Relaxed crystal structures

Na2Ca2Eu (P-3m1), relaxed in r2SCAN+rVV10:
{"group": "P-3m1", "cell": {"a": 3.876, "c": 15.773}, "sites": [["Eu", "1a", 0, 0, 0], ["Na", "2d", "1/3", "2/3", 0.4027], ["Ca", "2d", "1/3", "2/3", 0.7973]]}

Na2Eu2Ir (P-3m1), relaxed in r2SCAN+rVV10:
{"group": "P-3m1", "cell": {"a": 4.084, "c": 12.468}, "sites": [["Ir", "1a", 0, 0, 0], ["Na", "2d", "1/3", "2/3", 0.3826], ["Eu", "2d", "1/3", "2/3", 0.8762]]}

Na2Eu3 (C2/m), relaxed in r2SCAN+rVV10:
{"group": "C2/m", "cell": {"a": 31.645, "b": 3.9, "c": 6.634, "beta": 98.87}, "sites": [["Na", "4i", 0.0488, 0, 0.3745], ["Na", "4i", 0.4506, 0, 0.1188], ["Eu", "4i", 0.1508, 0, 0.8065], ["Eu", "4i", 0.2506, 0, 0.2621], ["Eu", "4i", 0.3488, 0, 0.6701]]}

Na2EuYb2 (P-3m1), relaxed in r2SCAN+rVV10:
{"group": "P-3m1", "cell": {"a": 3.71, "c": 15.581}, "sites": [["Eu", "1a", 0, 0, 0], ["Na", "2d", "1/3", "2/3", 0.3993], ["Yb", "2d", "1/3", "2/3", 0.8034]]}

Na2Yb3 (P-3m1), no spin, relaxed in r2SCAN+rVV10:
{"group": "P-3m1", "cell": {"a": 3.658, "c": 15.402}, "sites": [["Yb", "1a", 0, 0, 0], ["Na", "2d", "1/3", "2/3", 0.3975], ["Yb", "2d", "1/3", "2/3", 0.8074]]}

EuSn2Sb2 (P-3m1), relaxed in r2SCAN+rVV10:
{"group": "P-3m1", "cell": {"a": 4.38, "c": 9.991}, "sites": [["Eu", "1a", 0, 0, 0], ["Sn", "2d", "1/3", "2/3", 0.358], ["Sb", "2d", "1/3", "2/3", 0.7949]]}

EuPb2Sb2 (P-3m1), relaxed in r2SCAN+rVV10:
{"group": "P-3m1", "cell": {"a": 4.5, "c": 9.905}, "sites": [["Eu", "1a", 0, 0, 0], ["Pb", "2d", "1/3", "2/3", 0.3554], ["Sb", "2d", "1/3", "2/3", 0.8023]]}

EuPb2Bi2 (P-3m1), relaxed in r2SCAN+rVV10:
{"group": "P-3m1", "cell": {"a": 4.605, "c": 9.894}, "sites": [["Eu", "1a", 0, 0, 0], ["Pb", "2d", "1/3", "2/3", 0.3612], ["Bi", "2d", "1/3", "2/3", 0.8008]]}

EuTl2Sb2 (P-3m1), relaxed in r2SCAN:
{"group": "P-3m1", "cell": {"a": 5.19, "c": 7.177}, "sites": [["Eu", "1a", 0, 0, 0], ["Tl", "2d", "1/3", "2/3", 0.3502], ["Sb", "2d", "1/3", "2/3", 0.7768]]}

Tl2EuTe2 (P-3m1), relaxed in r2SCAN:
{"group": "P-3m1", "cell": {"a": 4.637, "c": 10.156}, "sites": [["Eu", "1a", 0, 0, 0], ["Tl", "2d", "1/3", "2/3", 0.3662], ["Te", "2d", "1/3", "2/3", 0.8133]]}

Na2Ca2Eu (P-3m1), relaxed in r2SCAN:
{"group": "P-3m1", "cell": {"a": 3.906, "c": 15.817}, "sites": [["Eu", "1a", 0, 0, 0], ["Na", "2d", "1/3", "2/3", 0.4024], ["Ca", "2d", "1/3", "2/3", 0.7972]]}
